Relaxed structures from a DFT study of the etch step (*O)3SiF + MeOH(g) → (*O)2SiF(OCH3) + *OH (MeOH breaking the Si-O back bond) on α-cristobalite SiO2(101) with 4.9 single silanols per nm²

They can include metastable forms, forms that only their symmetry keeps from distorting, and reference structures, such as a clean host or a free molecule. Many lattices were held, and may come from another functional. Learned potentials proposed many of the starting structures, and made any amorphous part.

A slab (1 C, 1 F, 19 H, 64 O and 32 Si atoms), relaxed in r2SCAN+rVV10 with the first 40 atoms held:
117
Lattice="12.8567 0 0 -2.0524 12.6918 0 0 0 25" pbc="T T F"
H 7.08 2.814 6
H 3.353 5.987 6
H -0.375 9.16 6
H 8.755 12.333 6
H 1.73 0.184 6.474
H 10.859 3.357 6.474
H 7.132 6.53 6.474
H 3.405 9.703 6.474
O 5.86 1.102 7.332
O 2.133 4.275 7.332
O 11.262 7.448 7.332
O 7.535 10.621 7.332
Si 6.589 2.542 7.355
Si 2.862 5.715 7.355
Si -0.866 8.888 7.355
Si 8.264 12.061 7.355
Si 2.254 0.295 7.843
O 9.267 0.518 7.774
Si 11.383 3.467 7.843
O 5.539 3.691 7.774
Si 7.656 6.64 7.843
O 1.812 6.864 7.774
Si 3.929 9.813 7.843
O 10.941 10.037 7.774
O 0 2.816 7.898
O 9.129 5.989 7.898
O 5.402 9.162 7.898
O 1.675 12.335 7.898
Si 5.232 0.017 8.345
O 2.383 1.84 8.29
Si 1.505 3.19 8.345
O 11.512 5.013 8.29
Si 10.634 6.363 8.345
O 7.785 8.186 8.29
Si 6.907 9.536 8.345
O 4.058 11.358 8.29
O 7.806 2.577 8.414
O 4.078 5.75 8.414
O 0.351 8.923 8.414
O 9.481 12.096 8.414
Si 9.105 1.719 8.852
O 10.407 2.675 8.864
Si 5.378 4.891 8.855
O 6.682 5.844 8.864
Si 1.652 8.067 8.853
O 2.956 9.018 8.866
Si 10.781 11.239 8.853
O -0.771 12.193 8.867
O 5.263 0.667 9.822
O 1.521 3.837 9.82
O 10.657 7.008 9.823
O 6.895 10.17 9.827
O 8.919 1.148 10.354
O 5.184 4.304 10.351
O 1.447 7.511 10.357
O 10.593 10.677 10.358
Si 4.552 0.451 11.243
O 0.012 2.197 11.221
Si 0.82 3.602 11.247
O 9.093 5.438 11.236
O 5.655 8.306 11.227
Si 9.961 6.807 11.259
Si 6.23 9.831 11.255
O 1.822 11.676 11.282
O 3.418 1.587 11.482
O 5.034 10.878 11.55
O -0.19 4.821 11.56
O 8.992 8.054 11.579
Si 9.391 1.44 11.872
Si 5.636 4.43 11.903
Si 1.929 7.7 11.893
Si 11.058 10.917 11.892
O 9.576 3.022 12.149
O 7.129 3.844 12.128
O 3.41 7.098 12.096
O -0.32 10.323 12.146
O 10.825 0.776 12.188
Si 8.655 4.336 12.346
O 2.026 9.257 12.319
O -1.692 12.486 12.255
O 5.636 0.689 12.418
Si 12.378 1.166 12.381
O 1.973 3.611 12.387
O 5.719 5.962 12.384
O 11.116 6.785 12.396
Si 4.971 7.389 12.382
O 7.392 9.992 12.382
Si 1.233 10.658 12.403
H 4.726 10.877 12.472
Si 3.256 2.669 12.686
Si -0.412 5.92 12.731
Si 8.727 9.154 12.738
O 4.583 3.587 12.797
O 0.872 6.901 12.828
O 9.996 10.154 12.848
O 8.301 0.789 12.872
Si 6.832 0.576 13.467
O -0.222 1.864 13.833
O 8.876 4.973 13.829
O 5.138 8.13 13.821
O 1.442 11.37 13.862
H 0.697 1.824 14.142
O 2.882 1.896 14.074
O -0.758 5.174 14.138
H 6.048 8.208 14.142
O 4.599 11.785 14.135
H 3.187 0.984 14.177
H 9.786 4.936 14.158
O 8.379 8.424 14.154
H 2.339 11.307 14.221
H -0.4 4.287 14.269
H 8.779 7.566 14.332
F 6.617 1.651 14.603
H 6.526 11.192 14.673
C 5.532 11.286 15.117
H 5.178 10.305 15.43
H 5.568 11.96 15.977

A slab (1 C, 1 F, 19 H, 64 O and 32 Si atoms), relaxed in r2SCAN+rVV10 with the first 40 atoms held:
117
Lattice="12.8567 0 0 -2.0524 12.6918 0 0 0 25" pbc="T T F"
H 7.08 2.814 6
H 3.353 5.987 6
H -0.375 9.16 6
H 8.755 12.333 6
H 1.73 0.184 6.474
H 10.859 3.357 6.474
H 7.132 6.53 6.474
H 3.405 9.703 6.474
O 5.86 1.102 7.332
O 2.133 4.275 7.332
O 11.262 7.448 7.332
O 7.535 10.621 7.332
Si 6.589 2.542 7.355
Si 2.862 5.715 7.355
Si -0.866 8.888 7.355
Si 8.264 12.061 7.355
Si 2.254 0.294 7.843
O 9.266 0.518 7.774
Si 11.383 3.467 7.843
O 5.539 3.691 7.774
Si 7.656 6.64 7.843
O 1.812 6.864 7.774
Si 3.929 9.813 7.843
O 10.942 10.037 7.774
O 0 2.816 7.898
O 9.129 5.989 7.898
O 5.402 9.162 7.898
O 1.675 12.335 7.898
Si 5.232 0.017 8.345
O 2.383 1.84 8.29
Si 1.505 3.19 8.345
O 11.512 5.013 8.29
Si 10.634 6.363 8.345
O 7.785 8.186 8.29
Si 6.907 9.536 8.345
O 4.058 11.358 8.29
O 7.806 2.577 8.414
O 4.078 5.75 8.414
O 0.351 8.923 8.414
O 9.48 12.096 8.414
Si 9.105 1.718 8.853
O 10.407 2.675 8.864
Si 5.378 4.891 8.856
O 6.681 5.845 8.865
Si 1.652 8.068 8.853
O 2.957 9.019 8.867
Si 10.781 11.239 8.852
O -0.771 12.194 8.867
O 5.266 0.671 9.821
O 1.522 3.838 9.82
O 10.652 7.008 9.824
O 6.897 10.174 9.825
O 8.92 1.14 10.352
O 5.185 4.304 10.351
O 1.448 7.515 10.359
O 10.598 10.671 10.355
Si 4.554 0.462 11.242
O -0.001 2.217 11.228
Si 0.818 3.615 11.248
O 5.657 8.315 11.229
O 9.09 5.45 11.253
Si 9.96 6.817 11.264
Si 6.232 9.84 11.255
O 1.823 11.688 11.282
O 3.421 1.6 11.477
O 5.036 10.887 11.546
O -0.179 4.844 11.558
O 8.998 8.07 11.585
Si 9.391 1.44 11.868
Si 5.637 4.434 11.903
Si 1.935 7.711 11.892
Si 11.064 10.926 11.886
O 9.575 3.023 12.13
O 7.128 3.844 12.132
O 3.414 7.105 12.096
O 10.824 0.776 12.191
O -0.315 10.331 12.15
O -1.685 12.498 12.229
O 2.036 9.269 12.311
O 5.637 0.701 12.418
Si 12.377 1.171 12.379
O 1.971 3.617 12.389
Si 8.656 4.334 12.351
O 5.722 5.967 12.379
O 11.12 6.8 12.397
Si 4.975 7.394 12.382
O 7.393 10.006 12.381
Si 1.239 10.667 12.401
H 4.725 10.886 12.467
Si 3.255 2.676 12.685
Si -0.407 5.939 12.732
Si 8.73 9.174 12.74
O 4.581 3.596 12.8
O 0.875 6.922 12.834
O 10.001 10.173 12.849
O 8.301 0.794 12.872
Si 6.832 0.582 13.467
O -0.218 1.849 13.838
O 8.877 4.944 13.843
O 5.143 8.131 13.823
O 1.451 11.372 13.864
H 0.704 1.813 14.141
O 2.881 1.898 14.07
O -0.756 5.193 14.138
H 6.053 8.205 14.145
O 4.592 11.79 14.132
H 3.193 0.989 14.176
H 9.79 4.923 14.164
O 8.373 8.459 14.161
H 2.353 11.315 14.212
H -0.362 4.327 14.297
H 8.844 7.655 14.402
F 6.617 1.654 14.607
H 6.513 11.187 14.683
C 5.516 11.286 15.12
H 5.156 10.306 15.429
H 5.549 11.959 15.98
